Relaxed structures from a DFT study of P on Ta's site at the coherent twin boundary on (112) in Ta (Im-3m)

They can include metastable forms and reference structures, such as a clean host or a free molecule. Learned potentials proposed many of the starting structures, and made any amorphous part.

A guest at one site (PTa155), relaxed in r2SCAN with the slip held:
156
Lattice="0 -9.348 0 8.5867 4.674 0 0 0 35.1495" pbc="T T T"
Ta 0.465 -6.976 0.631
Ta 0.474 -2.365 0.636
Ta 3.345 -7.02 0.676
Ta 3.353 -2.345 0.665
Ta 6.213 -2.348 0.667
Ta 6.213 2.348 0.67
P 2.576 -0.033 1.942
Ta 2.403 -4.677 1.997
Ta 5.274 -4.673 2.007
Ta 8.217 -4.67 2.009
Ta 5.294 0.002 1.999
Ta 8.148 0.003 2.008
Ta 1.464 -7.06 3.309
Ta 1.461 -2.293 3.316
Ta 4.33 -2.336 3.345
Ta 7.199 -2.34 3.34
Ta 7.201 2.345 3.341
Ta 4.337 2.344 3.351
Ta 0.502 -4.674 4.686
Ta 3.364 -4.671 4.677
Ta 6.238 -4.671 4.707
Ta 0.478 0.001 4.74
Ta 3.341 0.003 4.66
Ta 6.225 0.003 4.679
Ta 2.398 -7.015 6.02
Ta 2.397 -2.33 6.021
Ta 5.255 -2.33 6.034
Ta 8.119 -2.331 6.038
Ta 5.256 2.336 6.037
Ta 8.12 2.334 6.04
Ta 1.44 -4.673 7.342
Ta 4.296 -4.672 7.339
Ta 1.451 0.002 7.348
Ta 4.3 0.002 7.346
Ta 7.166 0.001 7.344
Ta 7.157 -4.672 7.366
Ta 3.439 -7.012 8.744
Ta 3.439 -2.334 8.745
Ta 0.577 -7.008 8.75
Ta 0.577 -2.338 8.751
Ta 6.3 -2.335 8.752
Ta 6.3 2.338 8.752
Ta 2.019 -4.673 10.101
Ta 4.88 -4.673 10.096
Ta 7.738 -4.673 10.106
Ta 2.011 0.001 10.094
Ta 4.881 0.001 10.102
Ta 7.744 0.001 10.1
Ta 0.012 -7.009 11.507
Ta 2.875 -7.012 11.505
Ta 0.012 -2.338 11.507
Ta 2.875 -2.335 11.505
Ta 5.736 -2.337 11.51
Ta 5.737 2.339 11.51
Ta 0.965 -4.674 12.816
Ta 3.825 -4.674 12.815
Ta 6.687 -4.673 12.819
Ta 0.964 0 12.813
Ta 3.827 0 12.814
Ta 6.688 0 12.815
Ta 1.929 -7.011 14.17
Ta 1.929 -2.337 14.171
Ta 4.79 -2.336 14.171
Ta 7.653 -2.337 14.172
Ta 4.79 2.337 14.171
Ta 7.653 2.337 14.172
Ta 0.025 -4.674 15.524
Ta 2.887 -4.674 15.524
Ta 5.749 -4.674 15.524
Ta 0.025 0 15.523
Ta 2.888 0 15.522
Ta 5.75 0 15.524
Ta 0.979 -7.012 16.874
Ta 3.841 -7.011 16.874
Ta 0.979 -2.336 16.874
Ta 3.841 -2.337 16.874
Ta 6.703 -2.337 16.875
Ta 6.703 2.337 16.874
Ta 1.927 -4.674 18.227
Ta 4.789 -4.674 18.226
Ta 7.652 -4.674 18.227
Ta 1.927 0 18.227
Ta 4.79 0 18.227
Ta 7.652 0 18.227
Ta 0.014 -7.011 19.579
Ta 2.876 -7.012 19.579
Ta 0.014 -2.337 19.579
Ta 2.876 -2.337 19.579
Ta 5.739 -2.338 19.579
Ta 5.739 2.337 19.579
Ta 0.968 -4.674 20.93
Ta 3.83 -4.674 20.93
Ta 6.692 -4.674 20.93
Ta 0.968 0 20.93
Ta 3.83 0 20.931
Ta 6.692 0 20.929
Ta 1.925 -7.011 22.282
Ta 1.925 -2.338 22.282
Ta 4.788 -2.337 22.281
Ta 7.65 -2.337 22.281
Ta 4.788 2.336 22.281
Ta 7.65 2.336 22.281
Ta 0.028 -4.674 23.638
Ta 2.89 -4.674 23.639
Ta 5.751 -4.674 23.637
Ta 0.027 0 23.638
Ta 2.89 0 23.638
Ta 5.752 0 23.637
Ta 0.977 -7.012 24.947
Ta 3.839 -7.012 24.947
Ta 0.977 -2.337 24.947
Ta 3.84 -2.337 24.947
Ta 6.701 -2.338 24.945
Ta 6.701 2.337 24.945
Ta 7.556 0 26.35
Ta 1.83 -4.674 26.352
Ta 4.692 -4.675 26.352
Ta 7.556 -4.674 26.353
Ta 1.834 0 26.353
Ta 4.696 0 26.353
Ta 0.404 -7.013 27.7
Ta 3.264 -7.013 27.703
Ta 0.404 -2.336 27.7
Ta 3.264 -2.337 27.703
Ta 6.128 -2.337 27.699
Ta 6.128 2.337 27.699
Ta 2.413 -4.675 29.107
Ta 5.27 -4.675 29.104
Ta 8.132 -4.674 29.11
Ta 2.407 0 29.112
Ta 5.271 0 29.105
Ta 8.137 0 29.105
Ta 1.454 -7.013 30.419
Ta 1.454 -2.336 30.418
Ta 4.316 -2.335 30.419
Ta 7.18 -2.336 30.413
Ta 4.316 2.333 30.42
Ta 7.181 2.336 30.413
Ta 6.209 0.001 31.748
Ta 0.485 -4.674 31.77
Ta 3.354 -4.676 31.774
Ta 6.214 -4.675 31.776
Ta 0.487 0 31.773
Ta 3.342 -0.001 31.785
Ta 2.385 -7.011 33.135
Ta 2.387 -2.341 33.132
Ta 5.249 -2.33 33.128
Ta 8.109 -2.341 33.11
Ta 5.249 2.327 33.132
Ta 8.111 2.342 33.113
Ta 1.434 -4.673 34.462
Ta 4.309 -4.679 34.461
Ta 7.183 -4.673 34.477
Ta 1.446 0.001 34.505
Ta 4.286 -0.003 34.481
Ta 7.124 0.001 34.451

A guest at one site (PTa155), relaxed in r2SCAN with the slip held:
156
Lattice="0 -9.348 0 8.5867 4.674 0 0 0 35.1495" pbc="T T T"
P 0.536 -6.932 0.543
Ta 3.336 -7.017 0.655
Ta 0.501 -2.328 0.652
Ta 3.364 -2.342 0.651
Ta 6.273 -2.344 0.658
Ta 6.229 2.331 0.653
Ta 2.433 -4.656 1.994
Ta 5.295 -4.678 1.986
Ta 8.161 -4.627 1.962
Ta 2.453 -0.039 2.01
Ta 5.3 -0.006 1.992
Ta 8.148 -0.025 1.981
Ta 1.442 -7.017 3.271
Ta 1.466 -2.343 3.336
Ta 4.318 2.331 3.328
Ta 7.188 2.341 3.336
Ta 4.348 -2.344 3.356
Ta 7.176 -2.337 3.37
Ta 0.51 -4.681 4.665
Ta 3.369 -4.684 4.683
Ta 6.233 -4.677 4.676
Ta 0.512 0.003 4.661
Ta 3.372 -0.001 4.691
Ta 6.234 -0.001 4.682
Ta 2.4 -7.014 6.028
Ta 2.399 -2.342 6.032
Ta 8.134 -2.34 6.033
Ta 5.264 2.335 6.031
Ta 8.127 2.336 6.029
Ta 5.263 -2.342 6.058
Ta 1.448 -4.677 7.34
Ta 4.306 -4.679 7.348
Ta 7.172 -4.674 7.341
Ta 1.448 -0.001 7.339
Ta 4.308 -0.003 7.347
Ta 7.173 -0.005 7.342
Ta 0.592 -7.013 8.744
Ta 3.456 -7.014 8.747
Ta 0.59 -2.338 8.747
Ta 3.449 -2.34 8.746
Ta 6.313 -2.34 8.755
Ta 6.319 2.335 8.752
Ta 2.019 -4.676 10.101
Ta 4.881 -4.677 10.102
Ta 7.743 -4.675 10.098
Ta 2.019 -0.001 10.101
Ta 4.881 -0.001 10.101
Ta 7.743 -0.002 10.098
Ta 0.011 -7.012 11.502
Ta 2.873 -7.012 11.505
Ta 0.011 -2.338 11.502
Ta 2.872 -2.338 11.505
Ta 5.735 -2.338 11.507
Ta 5.736 2.335 11.504
Ta 0.962 -4.675 12.813
Ta 3.823 -4.675 12.814
Ta 6.687 -4.675 12.813
Ta 0.962 0 12.813
Ta 3.823 -0.001 12.814
Ta 6.687 -0.001 12.813
Ta 1.927 -7.012 14.17
Ta 1.927 -2.338 14.17
Ta 4.789 -2.338 14.171
Ta 7.652 -2.338 14.169
Ta 4.79 2.336 14.17
Ta 7.652 2.336 14.169
Ta 0.024 -4.674 15.521
Ta 2.885 -4.674 15.522
Ta 5.747 -4.674 15.522
Ta 0.023 0 15.521
Ta 2.885 0 15.522
Ta 5.747 -0.001 15.522
Ta 0.978 -7.011 16.873
Ta 3.84 -7.011 16.873
Ta 0.977 -2.337 16.873
Ta 3.84 -2.337 16.873
Ta 6.702 -2.337 16.873
Ta 6.702 2.337 16.872
Ta 1.927 -4.674 18.225
Ta 4.789 -4.674 18.225
Ta 7.652 -4.674 18.225
Ta 1.927 0 18.225
Ta 4.789 0 18.225
Ta 7.652 0 18.225
Ta 0.014 -7.011 19.577
Ta 2.877 -7.011 19.577
Ta 0.014 -2.337 19.577
Ta 2.877 -2.337 19.578
Ta 5.739 -2.337 19.577
Ta 5.739 2.337 19.577
Ta 0.968 -4.673 20.928
Ta 3.831 -4.674 20.929
Ta 6.693 -4.674 20.928
Ta 0.968 0.001 20.928
Ta 3.831 0.001 20.928
Ta 6.693 0.001 20.928
Ta 1.926 -7.01 22.281
Ta 1.926 -2.336 22.281
Ta 4.788 -2.336 22.281
Ta 7.65 -2.336 22.279
Ta 4.789 2.338 22.279
Ta 7.651 2.338 22.28
Ta 0.029 -4.674 23.636
Ta 2.891 -4.673 23.637
Ta 5.754 -4.674 23.637
Ta 0.029 0.001 23.636
Ta 2.891 0 23.637
Ta 5.754 0.001 23.637
Ta 0.978 -7.01 24.948
Ta 3.842 -7.01 24.945
Ta 0.98 -2.336 24.947
Ta 3.842 -2.337 24.947
Ta 6.703 -2.336 24.945
Ta 6.705 2.338 24.945
Ta 7.557 -4.673 26.347
Ta 4.694 0.001 26.35
Ta 7.557 0 26.347
Ta 1.833 -4.674 26.352
Ta 4.694 -4.675 26.35
Ta 1.832 0.002 26.352
Ta 0.396 -7.01 27.706
Ta 3.26 -7.011 27.703
Ta 0.397 -2.335 27.701
Ta 3.254 -2.336 27.698
Ta 6.117 -2.337 27.703
Ta 6.124 2.337 27.702
Ta 2.397 -4.677 29.11
Ta 5.261 -4.678 29.107
Ta 8.123 -4.673 29.106
Ta 2.398 0.004 29.112
Ta 5.263 0.002 29.105
Ta 8.123 0.001 29.104
Ta 1.442 -7.011 30.426
Ta 1.449 -2.334 30.415
Ta 4.308 -2.335 30.418
Ta 7.167 -2.337 30.409
Ta 4.311 2.335 30.401
Ta 7.172 2.335 30.416
Ta 0.476 -4.669 31.772
Ta 3.339 -4.678 31.776
Ta 6.2 -4.676 31.763
Ta 0.474 0 31.78
Ta 3.339 0.008 31.783
Ta 6.202 -0.003 31.77
Ta 2.37 -7.007 33.126
Ta 2.396 -2.328 33.108
Ta 5.261 -2.34 33.119
Ta 8.113 -2.339 33.124
Ta 5.216 2.333 33.107
Ta 8.109 2.335 33.118
Ta 7.143 -4.701 34.438
Ta 1.447 -4.657 34.456
Ta 4.296 -4.67 34.467
Ta 1.43 0.019 34.483
Ta 4.298 -0.008 34.474
Ta 7.164 0.01 34.451
